Relaxed structures: F-43m GaAs(110) on Fm-3m ThO2(110)

1 cell of GaAs(110) on 1 of ThO2(110), with [1-10] along [1-10]; the film is strained by −1.1% and −1.1% in the plane and +0.7% along its normal. The learned potential PET-MAD placed the film on the substrate, for up to three pairs of terminations. DFT then relaxed up to 6 Å on each side of the interface, with the rest of the substrate held and the rest of the film rigid, and the same atoms of each slab alone.

The interface (12 As, 12 Ga, 20 O and 10 Th atoms), relaxed in r2SCAN+rVV10:
54
Lattice="3.9524 0 0 0 5.5896 0 0 0 56" pbc="T T F"
O 0 1.472 6.92
O 0 4.104 6.923
Th 1.982 2.789 7.026
Th 0.002 5.585 8.697
O 1.979 1.411 8.822
O 1.977 4.168 8.823
O 3.951 1.395 10.796
Th 1.978 2.793 10.815
O 3.952 4.188 10.795
Th 0 0 12.766
O 1.976 1.397 12.766
O 1.976 4.192 12.766
O 0 1.397 14.742
Th 1.976 2.795 14.742
O 0 4.192 14.742
Th 0 0 16.718
O 1.976 1.397 16.718
O 1.976 4.192 16.718
O 0 1.397 18.694
Th 1.976 2.795 18.694
O 0 4.192 18.694
O 1.976 1.397 20.678
O 1.976 4.189 20.662
Th 0 5.587 20.655
O 0 4.165 22.577
O 0 1.382 22.694
Th 1.976 2.825 22.676
O 1.976 4.41 24.301
Th 0 5.546 24.524
O 1.976 1.408 24.885
Ga 1.976 2.141 26.697
As 0 3.464 26.742
As 1.977 0.574 28.635
Ga 0 4.748 28.776
Ga 1.976 1.945 30.683
As 0 3.356 30.75
As 1.976 0.579 32.726
Ga 3.952 4.757 32.726
Ga 1.975 1.963 34.737
As 0 3.373 34.737
As 1.976 0.579 36.749
Ga 3.952 4.757 36.749
Ga 1.975 1.963 38.761
As 0 3.373 38.761
As 1.976 0.579 40.773
Ga 3.952 4.757 40.773
Ga 1.975 1.963 42.784
As 0 3.373 42.784
As 1.977 0.605 44.813
Ga 0.001 4.775 44.775
As 0.003 3.368 46.782
Ga 1.981 1.949 46.895
Ga 3.948 5.167 48.387
As 1.973 0.771 49.068

The strained slab of F-43m GaAs(110) alone (12 As and 12 Ga atoms), relaxed in r2SCAN+rVV10:
24
Lattice="3.9524 0 0 0 5.5896 0 0 0 35.84" pbc="T T F"
As 3.945 3.563 6.607
Ga 1.968 2.369 7.287
Ga 0.003 4.739 8.78
As 1.978 0.569 8.891
Ga 1.975 1.972 10.899
As 0 3.392 10.861
As 1.974 0.573 12.89
Ga 3.95 4.751 12.89
Ga 1.974 1.957 14.902
As 3.95 3.367 14.902
As 1.974 0.573 16.914
Ga 3.95 4.751 16.914
Ga 1.974 1.957 18.926
As 3.95 3.367 18.926
As 1.974 0.573 20.937
Ga 3.95 4.751 20.937
Ga 1.974 1.957 22.949
As 3.95 3.367 22.949
Ga 0 4.769 24.94
As 1.976 0.599 24.978
As 0.002 3.361 26.946
Ga 1.979 1.943 27.06
Ga 3.946 5.16 28.552
As 1.971 0.765 29.233
